Relaxed surfaces of InBiLa (P4/nmm)

Miller indices refer to the conventional cell with roughly a = 4.7 Å, c = 26.9 Å. A slab's termination, or an adsorbate's site, needn't be the most stable one. Unless it was free, the lattice is the bulk crystal's, which may come from another functional.

A (112) slab (24 Bi, 24 In and 24 La atoms), relaxed in r2SCAN+rVV10 with the first 28 atoms held:
72
Lattice="6.5841 0 0 0 27.6513 0 0 0 29.1782" pbc="T T F"
In 1.646 27.577 11.95
In 4.938 27.577 11.95
Bi 0 9.481 12.598
La 3.292 9.466 12.594
In 0 24.849 12.976
In 3.292 24.966 13.005
La 0 12.698 13.387
Bi 3.292 12.683 13.383
In 1.646 22.239 14.031
In 4.938 22.239 14.031
La 0 2.25 14.215
Bi 3.292 2.3 14.227
Bi 0 15.924 14.177
La 3.292 15.882 14.167
Bi 0 5.456 15.001
La 3.292 5.498 15.011
La 0 19.13 14.963
Bi 3.292 19.08 14.951
In 1.646 26.793 15.147
In 4.938 26.793 15.147
La 0 8.683 15.792
Bi 3.292 8.697 15.795
In 3.292 24.065 16.173
In 0 24.182 16.202
Bi 0 11.899 16.58
La 3.292 11.914 16.584
In 1.646 21.455 17.228
In 4.938 21.455 17.228
Bi 3.292 3.746 7.773
La 0 3.877 7.959
Bi 0 7.065 8.505
La 3.292 7.014 8.695
In 1.56 0.747 8.774
In 5.024 0.747 8.774
Bi 3.292 10.255 9.325
La 0 10.248 9.469
In 3.292 25.912 9.737
In 0 25.553 9.848
Bi 0 13.488 10.101
La 3.292 13.454 10.254
Bi 3.292 16.701 10.91
La 3.292 3.027 11.043
Bi 0 3.061 11.012
La 0 16.654 11.035
In 1.667 22.973 10.975
In 4.917 22.973 10.975
Bi 0 19.907 11.522
Bi 3.292 6.241 11.815
La 0 6.277 11.798
La 3.292 19.872 11.81
La 3.292 1.508 17.368
La 0 15.103 17.38
Bi 3.292 15.14 17.363
Bi 0 1.473 17.656
La 0 4.727 18.143
La 3.292 18.353 18.135
Bi 0 18.319 18.166
In 1.667 26.058 18.203
In 4.917 26.058 18.203
Bi 3.292 4.679 18.268
La 3.292 7.927 18.924
Bi 0 7.892 19.077
In 0 23.478 19.33
In 3.292 23.12 19.441
La 0 11.132 19.71
Bi 3.292 11.125 19.853
In 1.56 20.633 20.404
In 5.024 20.633 20.404
La 3.292 14.366 20.484
Bi 0 14.316 20.673
La 0 17.503 21.219
Bi 3.292 17.634 21.405

A (001) slab (6 Bi, 6 In and 6 La atoms), relaxed in r2SCAN+rVV10 with the first 10 atoms held:
18
Lattice="4.6556 0 0 0 4.6556 0 0 0 39.6989" pbc="T T F"
In 3.492 1.164 12.509
In 1.164 3.492 12.509
La 1.164 1.164 15.306
Bi 3.492 3.492 15.358
Bi 1.164 1.164 18.607
La 3.492 3.492 18.65
La 1.164 1.164 21.929
Bi 3.492 3.492 21.944
Bi 1.164 1.164 25.241
La 3.492 3.492 25.256
In 3.492 1.164 7.903
In 1.164 3.492 7.903
In 1.164 1.164 10.219
In 3.492 3.492 10.27
La 1.164 1.164 28.575
Bi 3.492 3.492 28.552
La 3.492 3.492 31.782
Bi 1.164 1.164 31.931

A (113) slab (24 Bi, 24 In and 24 La atoms), relaxed in r2SCAN+rVV10 with the first 42 atoms held:
72
Lattice="6.5841 0 0 3.292 28.6144 0 0 0 30.6292" pbc="T T F"
Bi 3.292 5.083 12.049
La 6.584 5.124 12.064
In 3.292 24.581 12.204
In 6.584 24.694 12.246
La 6.584 15.537 12.386
Bi 3.292 15.577 12.401
In 4.938 21.869 12.96
In 8.23 21.869 12.96
La 3.292 8.201 13.196
Bi 6.584 8.215 13.201
Bi 6.584 18.627 13.522
La 3.292 18.676 13.54
La 6.584 0.849 13.999
Bi 3.292 0.897 14.017
Bi 3.292 11.309 14.339
La 6.584 11.324 14.344
In 4.938 26.27 14.579
In 8.23 26.27 14.579
Bi 6.584 3.947 15.139
La 3.292 3.987 15.154
In 6.584 23.445 15.294
In 3.292 23.558 15.335
La 3.292 14.401 15.476
Bi 6.584 14.441 15.49
In 4.938 20.733 16.05
In 8.23 20.733 16.05
Bi 3.292 7.079 16.291
La 6.584 7.065 16.285
Bi 3.292 17.491 16.612
La 6.584 17.539 16.63
La 6.584 28.327 17.089
Bi 3.292 28.375 17.107
La 3.292 10.187 17.434
Bi 6.584 10.173 17.428
In 4.938 25.134 17.669
In 8.23 25.134 17.669
Bi 3.292 2.811 18.229
La 6.584 2.851 18.243
In 3.292 22.309 18.384
In 6.584 22.422 18.425
Bi 3.292 13.305 18.58
La 6.584 13.265 18.565
Bi 3.292 3.007 7.798
La 6.584 3.233 7.964
In 1.539 0.064 8.676
In 5.045 0.064 8.676
Bi 6.584 6.297 8.864
La 3.292 6.216 9.056
Bi 3.292 9.355 10.033
La 6.584 9.343 10.187
Bi 6.584 2.039 10.899
La 3.292 1.976 11.005
Bi 6.584 12.488 11.152
La 3.292 12.434 11.328
In 4.907 27.259 11.453
In 8.262 27.259 11.453
In 5.042 19.527 18.981
In 8.126 19.527 18.981
La 3.292 5.959 19.307
Bi 6.584 5.9 19.466
Bi 6.584 16.346 19.698
La 3.292 16.393 19.684
La 6.584 9.062 20.45
Bi 3.292 9.022 20.586
In 3.292 20.715 21.283
In 6.584 21.343 21.348
La 3.292 12.179 21.585
Bi 6.584 12.103 21.751
In 5.052 18.336 22.075
In 8.116 18.336 22.075
La 6.584 15.209 22.661
Bi 3.292 15.29 22.863

A (111) slab (24 Bi, 24 In and 24 La atoms), relaxed in r2SCAN+rVV10 with the first 30 atoms held:
72
Lattice="6.5841 0 0 3.292 27.057 0 0 0 28.0921" pbc="T T F"
In 4.938 23.528 11.81
In 8.23 23.528 11.81
La 3.292 10.676 11.893
Bi 6.584 10.691 11.895
Bi 3.292 13.963 12.296
La 6.584 13.978 12.298
In 1.646 1.126 12.381
In 4.938 1.126 12.381
La 3.292 17.232 12.697
Bi 6.584 17.275 12.702
Bi 3.292 20.501 13.098
La 6.584 20.552 13.104
In 3.292 25.595 13.722
In 6.584 25.715 13.737
La 6.584 3.702 14.355
Bi 3.292 3.753 14.361
La 3.292 7.021 14.762
Bi 6.584 6.978 14.757
In 4.938 23.128 15.078
In 8.23 23.128 15.078
Bi 3.292 10.29 15.163
La 6.584 10.275 15.161
In 1.646 0.725 15.649
In 4.938 0.725 15.649
La 3.292 13.578 15.566
Bi 6.584 13.562 15.564
La 6.584 16.832 15.965
Bi 3.292 16.875 15.97
Bi 6.584 20.1 16.365
La 3.292 20.151 16.372
Bi 3.292 4.448 7.749
La 6.584 4.581 7.958
Bi 6.584 7.804 8.128
La 3.292 7.768 8.314
Bi 3.292 11.06 8.548
La 6.584 11.066 8.694
In 4.973 23.809 8.789
In 8.195 23.809 8.789
Bi 6.584 14.351 8.942
La 3.292 14.329 9.096
In 1.592 1.677 9.199
In 4.992 1.677 9.199
Bi 3.292 17.62 9.35
La 6.584 17.587 9.489
Bi 6.584 20.872 9.639
La 3.292 20.836 9.918
In 6.584 26.202 10.199
In 3.292 26.144 10.421
La 3.292 4.121 11.137
Bi 6.584 4.159 11.101
Bi 3.292 7.397 11.508
La 6.584 7.426 11.482
In 3.292 25.298 16.745
In 6.584 25.143 16.852
La 3.292 3.34 17.558
Bi 6.584 3.306 17.826
La 6.584 6.621 17.961
Bi 3.292 6.586 18.11
In 4.863 22.575 18.308
In 8.305 22.575 18.308
La 3.292 9.887 18.361
Bi 6.584 9.869 18.508
In 1.689 0.355 18.71
In 4.895 0.355 18.71
La 6.584 13.162 18.763
Bi 3.292 13.162 18.911
La 3.292 16.461 19.146
Bi 6.584 16.435 19.319
La 6.584 19.645 19.518
Bi 3.292 19.758 19.764
In 3.292 25.019 19.79
In 6.584 24.65 19.933

A (113) slab (24 Bi, 24 In and 24 La atoms), relaxed in r2SCAN+rVV10 with the first 42 atoms held:
72
Lattice="6.5841 0 0 3.292 28.6144 0 0 0 30.6292" pbc="T T F"
Bi 3.292 5.083 12.049
La 6.584 5.124 12.064
In 3.292 24.581 12.204
In 6.584 24.694 12.246
La 6.584 15.537 12.386
Bi 3.292 15.577 12.401
In 4.938 21.869 12.96
In 8.23 21.869 12.96
La 3.292 8.201 13.196
Bi 6.584 8.215 13.201
Bi 6.584 18.627 13.522
La 3.292 18.676 13.54
La 6.584 0.849 13.999
Bi 3.292 0.897 14.017
Bi 3.292 11.309 14.339
La 6.584 11.324 14.344
In 4.938 26.27 14.579
In 8.23 26.27 14.579
Bi 6.584 3.947 15.139
La 3.292 3.987 15.154
In 6.584 23.445 15.294
In 3.292 23.558 15.335
La 3.292 14.401 15.476
Bi 6.584 14.441 15.49
In 4.938 20.733 16.05
In 8.23 20.733 16.05
Bi 3.292 7.079 16.291
La 6.584 7.065 16.285
Bi 3.292 17.491 16.612
La 6.584 17.539 16.63
La 6.584 28.327 17.089
Bi 3.292 28.375 17.107
La 3.292 10.187 17.434
Bi 6.584 10.173 17.428
In 4.938 25.134 17.669
In 8.23 25.134 17.669
Bi 3.292 2.811 18.229
La 6.584 2.851 18.243
In 3.292 22.309 18.384
In 6.584 22.422 18.425
Bi 3.292 13.305 18.58
La 6.584 13.265 18.565
Bi 3.292 3.134 7.755
La 6.584 3.235 7.948
In 1.524 0.119 8.399
In 5.06 0.119 8.399
Bi 6.584 6.315 8.89
La 3.292 6.235 9.052
In 3.292 25.969 9.146
In 6.584 26.334 9.194
In 5.012 23.379 9.859
In 8.156 23.379 9.859
Bi 3.292 9.381 10.045
La 6.584 9.346 10.184
La 3.292 1.976 10.93
Bi 6.584 2.035 10.9
Bi 6.584 12.496 11.164
La 3.292 12.436 11.325
In 4.858 27.449 11.6
In 8.31 27.449 11.6
In 4.887 19.651 19.053
In 8.281 19.651 19.053
La 3.292 5.941 19.301
Bi 6.584 5.877 19.458
La 3.292 16.396 19.762
Bi 6.584 16.425 19.759
La 6.584 9.015 20.438
Bi 3.292 8.975 20.564
La 3.292 12.124 21.58
Bi 6.584 12.024 21.715
La 6.584 15.062 22.623
Bi 3.292 15.168 22.79

A (111) slab (24 Bi, 24 In and 24 La atoms), relaxed in r2SCAN+rVV10 with the first 30 atoms held:
72
Lattice="6.5841 0 0 3.292 27.057 0 0 0 28.6957" pbc="T T F"
La 3.292 7.822 12.113
Bi 6.584 7.779 12.107
In 4.938 23.929 12.429
In 8.23 23.929 12.429
Bi 3.292 11.091 12.514
La 6.584 11.076 12.512
La 3.292 14.379 12.916
Bi 6.584 14.363 12.915
In 1.646 1.526 12.999
In 4.938 1.526 12.999
La 6.584 17.633 13.315
Bi 3.292 17.676 13.321
Bi 6.584 20.901 13.716
La 3.292 20.952 13.722
In 6.584 25.996 14.341
In 3.292 26.115 14.355
La 3.292 4.102 14.973
Bi 6.584 4.153 14.98
Bi 3.292 7.379 15.375
La 6.584 7.421 15.38
In 4.938 23.528 15.696
In 8.23 23.528 15.696
La 3.292 10.676 15.779
Bi 6.584 10.691 15.781
Bi 3.292 13.963 16.182
La 6.584 13.978 16.184
In 1.646 1.126 16.267
In 4.938 1.126 16.267
La 3.292 17.232 16.583
Bi 6.584 17.275 16.588
Bi 6.584 4.859 8.348
In 3.292 26.719 8.398
La 3.292 5.016 8.577
Bi 3.292 8.229 8.75
La 6.584 8.192 8.932
Bi 6.584 11.489 9.17
La 3.292 11.499 9.315
In 5.01 24.379 9.399
In 8.159 24.379 9.399
Bi 3.292 14.791 9.569
In 1.657 2.03 9.658
In 4.927 2.03 9.658
La 6.584 14.771 9.717
Bi 6.584 18.07 9.975
La 3.292 18.048 10.114
Bi 3.292 21.366 10.239
La 6.584 21.321 10.523
In 6.584 26.685 11.007
In 3.292 26.43 11.389
La 6.584 4.474 11.719
Bi 3.292 4.556 11.711
Bi 3.292 20.498 16.984
La 6.584 20.58 16.977
In 6.584 25.682 17.306
In 3.292 25.427 17.689
La 6.584 3.733 18.172
Bi 3.292 3.688 18.457
La 3.292 7.007 18.582
Bi 6.584 6.984 18.721
La 6.584 10.284 18.979
In 4.927 23.025 19.037
In 8.242 23.025 19.037
Bi 3.292 10.264 19.126
In 1.575 0.676 19.296
In 5.01 0.676 19.296
La 3.292 13.556 19.38
Bi 6.584 13.566 19.526
La 6.584 16.862 19.764
Bi 3.292 16.825 19.946
La 3.292 20.039 20.119
Bi 6.584 20.196 20.348
In 6.584 25.392 20.297

A (110) slab (24 Bi, 24 In and 24 La atoms), relaxed in r2SCAN+rVV10 with the first 22 atoms held:
72
Lattice="6.5841 0 0 0 26.856 0 0 0 28.8082" pbc="T T F"
In 1.646 2.345 12.758
In 4.938 2.345 12.758
In 1.646 24.511 12.758
In 4.938 24.511 12.758
In 0 0.06 14.404
La 3.292 5.142 14.404
Bi 0 5.193 14.404
Bi 3.292 8.443 14.404
La 0 8.486 14.404
Bi 0 11.78 14.404
La 3.292 11.764 14.404
La 0 15.092 14.404
Bi 3.292 15.076 14.404
Bi 0 18.413 14.404
La 3.292 18.37 14.404
La 0 21.714 14.404
Bi 3.292 21.663 14.404
In 3.292 26.796 14.404
In 1.646 2.345 16.05
In 4.938 2.345 16.05
In 1.646 24.511 16.05
In 4.938 24.511 16.05
In 3.292 0.187 8.252
In 0 26.669 8.252
In 1.615 2.416 9.638
In 4.969 2.416 9.638
In 1.677 24.44 9.638
In 4.907 24.44 9.638
Bi 3.292 5.166 10.906
Bi 0 21.69 10.906
Bi 0 8.465 11.025
Bi 3.292 11.772 11.034
Bi 0 15.084 11.034
Bi 3.292 18.391 11.025
La 0 5.177 11.185
La 3.292 8.482 11.182
La 0 11.772 11.181
La 3.292 15.084 11.181
La 0 18.374 11.182
La 3.292 21.679 11.185
In 3.292 0.052 11.317
In 0 26.804 11.317
La 0 5.173 17.645
La 3.292 21.683 17.645
Bi 3.292 5.227 17.684
Bi 0 8.472 17.687
La 3.292 8.505 17.715
La 0 11.768 17.729
Bi 3.292 11.786 17.705
Bi 0 15.069 17.705
La 3.292 15.088 17.729
La 0 18.351 17.715
Bi 3.292 18.384 17.687
Bi 0 21.629 17.684
In 0 0.07 17.895
In 3.292 26.786 17.895
In 1.683 2.489 19.23
In 4.901 2.489 19.23
In 1.609 24.367 19.23
In 4.975 24.367 19.23
La 3.292 5.232 20.84
La 0 21.624 20.84
La 0 8.446 20.901
La 3.292 11.783 20.931
La 0 15.073 20.931
La 3.292 18.41 20.901
Bi 0 5.062 21.042
Bi 3.292 21.794 21.042
Bi 3.292 8.46 21.093
Bi 0 11.754 21.091
Bi 3.292 15.102 21.091
Bi 0 18.396 21.093

A (113) slab (24 Bi, 24 In and 24 La atoms), relaxed in r2SCAN+rVV10 with the first 28 atoms held:
72
Lattice="6.5841 0 0 3.292 28.6144 0 0 0 27.5394" pbc="T T F"
In 4.938 27.406 11.489
In 8.23 27.406 11.489
Bi 3.292 5.083 12.049
La 6.584 5.124 12.064
In 3.292 24.581 12.204
In 6.584 24.694 12.246
La 6.584 15.537 12.386
Bi 3.292 15.577 12.401
In 4.938 21.869 12.96
In 8.23 21.869 12.96
La 3.292 8.201 13.196
Bi 6.584 8.215 13.201
Bi 6.584 18.627 13.522
La 3.292 18.676 13.54
La 6.584 0.849 13.999
Bi 3.292 0.897 14.017
Bi 3.292 11.309 14.339
La 6.584 11.324 14.344
In 4.938 26.27 14.579
In 8.23 26.27 14.579
Bi 6.584 3.947 15.139
La 3.292 3.987 15.154
In 6.584 23.445 15.294
In 3.292 23.558 15.335
La 3.292 14.401 15.476
Bi 6.584 14.441 15.49
In 4.938 20.733 16.05
In 8.23 20.733 16.05
Bi 3.292 3.004 7.751
La 6.584 3.108 7.956
Bi 3.292 13.805 8.105
La 6.584 13.918 8.299
In 4.857 28.568 8.415
In 8.312 28.568 8.415
Bi 6.584 6.211 8.842
La 3.292 6.14 9.023
In 6.584 26.015 9.076
In 3.292 25.66 9.168
Bi 6.584 16.893 9.297
La 3.292 16.784 9.416
Bi 3.292 9.26 10.028
In 4.961 23.019 9.979
In 8.207 23.019 9.979
La 6.584 9.21 10.162
Bi 3.292 19.938 10.238
La 6.584 19.901 10.538
La 3.292 1.964 10.942
Bi 6.584 2.007 10.914
La 3.292 12.421 11.096
Bi 6.584 12.411 11.153
Bi 3.292 7.114 16.386
La 6.584 7.104 16.444
Bi 3.292 17.518 16.626
La 6.584 17.56 16.598
La 6.584 28.238 17.002
Bi 3.292 28.201 17.302
La 3.292 10.315 17.377
Bi 6.584 10.265 17.512
In 4.961 25.119 17.561
In 8.207 25.119 17.561
La 6.584 2.741 18.123
Bi 3.292 2.632 18.242
In 3.292 22.478 18.371
La 6.584 13.385 18.516
In 6.584 22.124 18.463
Bi 3.292 13.313 18.697
In 4.857 19.571 19.124
In 8.312 19.571 19.124
La 3.292 5.607 19.241
Bi 6.584 5.72 19.434
La 3.292 16.416 19.584
Bi 6.584 16.521 19.788

A (110) slab (24 Bi, 24 In and 24 La atoms), relaxed in r2SCAN+rVV10 with the first 32 atoms held:
72
Lattice="6.5841 0 0 0 26.856 0 0 0 28.8082" pbc="T T F"
In 0 0.06 12.758
La 3.292 5.142 12.758
Bi 0 5.193 12.758
Bi 3.292 8.443 12.758
La 0 8.486 12.758
Bi 0 11.78 12.758
La 3.292 11.764 12.758
La 0 15.092 12.758
Bi 3.292 15.076 12.758
Bi 0 18.413 12.758
La 3.292 18.37 12.758
La 0 21.714 12.758
Bi 3.292 21.663 12.758
In 3.292 26.796 12.758
In 1.646 2.345 14.404
In 4.938 2.345 14.404
In 1.646 24.511 14.404
In 4.938 24.511 14.404
In 3.292 0.06 16.05
La 0 5.142 16.05
Bi 3.292 5.193 16.05
Bi 0 8.443 16.05
La 3.292 8.486 16.05
La 0 11.764 16.05
Bi 3.292 11.78 16.05
Bi 0 15.076 16.05
La 3.292 15.092 16.05
La 0 18.37 16.05
Bi 3.292 18.413 16.05
Bi 0 21.663 16.05
La 3.292 21.714 16.05
In 0 26.796 16.05
In 1.598 24.501 8.208
In 4.986 24.501 8.208
Bi 0 21.639 9.3
Bi 3.292 5.055 9.374
Bi 0 8.433 9.378
Bi 3.292 11.736 9.389
Bi 0 15.057 9.38
Bi 3.292 18.369 9.392
La 0 11.759 9.536
La 3.292 15.057 9.537
La 0 18.348 9.538
In 0 0.114 9.558
In 3.292 0.059 9.606
La 0 5.21 9.599
La 3.292 8.436 9.551
La 3.292 21.64 9.553
In 1.69 2.408 11.088
In 4.894 2.408 11.088
In 1.604 24.481 11.304
In 4.98 24.481 11.304
In 1.604 2.375 17.504
In 4.98 2.375 17.504
In 1.69 24.448 17.72
In 4.894 24.448 17.72
La 0 21.646 19.209
In 3.292 26.797 19.202
La 3.292 5.216 19.255
La 0 8.508 19.27
La 3.292 11.799 19.272
La 0 15.097 19.272
La 3.292 18.42 19.257
In 0 26.742 19.25
Bi 3.292 8.487 19.416
Bi 0 11.799 19.428
Bi 3.292 15.12 19.419
Bi 0 18.423 19.43
Bi 3.292 21.801 19.434
Bi 0 5.217 19.508
In 1.598 2.355 20.6
In 4.986 2.355 20.6

A (110) slab (24 Bi, 24 In and 24 La atoms), relaxed in r2SCAN+rVV10 with the first 36 atoms held:
72
Lattice="6.5841 0 0 0 26.856 0 0 0 27.1621" pbc="T T F"
In 1.646 2.345 11.112
In 4.938 2.345 11.112
In 1.646 24.511 11.112
In 4.938 24.511 11.112
In 0 0.06 12.758
La 3.292 5.142 12.758
Bi 0 5.193 12.758
Bi 3.292 8.443 12.758
La 0 8.486 12.758
Bi 0 11.78 12.758
La 3.292 11.764 12.758
La 0 15.092 12.758
Bi 3.292 15.076 12.758
Bi 0 18.413 12.758
La 3.292 18.37 12.758
La 0 21.714 12.758
Bi 3.292 21.663 12.758
In 3.292 26.796 12.758
In 1.646 2.345 14.404
In 4.938 2.345 14.404
In 1.646 24.511 14.404
In 4.938 24.511 14.404
In 3.292 0.06 16.05
La 0 5.142 16.05
Bi 3.292 5.193 16.05
Bi 0 8.443 16.05
La 3.292 8.486 16.05
La 0 11.764 16.05
Bi 3.292 11.78 16.05
Bi 0 15.076 16.05
La 3.292 15.092 16.05
La 0 18.37 16.05
Bi 3.292 18.413 16.05
Bi 0 21.663 16.05
La 3.292 21.714 16.05
In 0 26.796 16.05
In 1.703 2.458 8.031
In 4.881 2.458 8.031
In 1.589 24.398 8.031
In 4.995 24.398 8.031
Bi 3.292 5.211 9.297
Bi 0 21.645 9.297
In 3.292 0.038 9.382
Bi 0 8.491 9.384
Bi 3.292 11.779 9.381
Bi 0 15.077 9.381
Bi 3.292 18.365 9.384
In 0 26.818 9.382
La 3.292 8.505 9.535
La 0 11.784 9.536
La 3.292 15.072 9.536
La 0 18.351 9.535
La 0 5.234 9.565
La 3.292 21.622 9.565
In 1.581 2.393 17.73
In 5.003 2.393 17.73
In 1.711 24.463 17.73
In 4.873 24.463 17.73
In 3.292 0.104 19.21
La 3.292 5.229 19.211
La 0 21.627 19.211
In 0 26.752 19.21
La 0 8.451 19.258
La 3.292 11.781 19.271
La 0 15.075 19.271
La 3.292 18.405 19.258
Bi 0 5.076 19.439
Bi 3.292 8.456 19.432
Bi 0 11.759 19.422
Bi 3.292 15.097 19.422
Bi 0 18.4 19.432
Bi 3.292 21.78 19.439
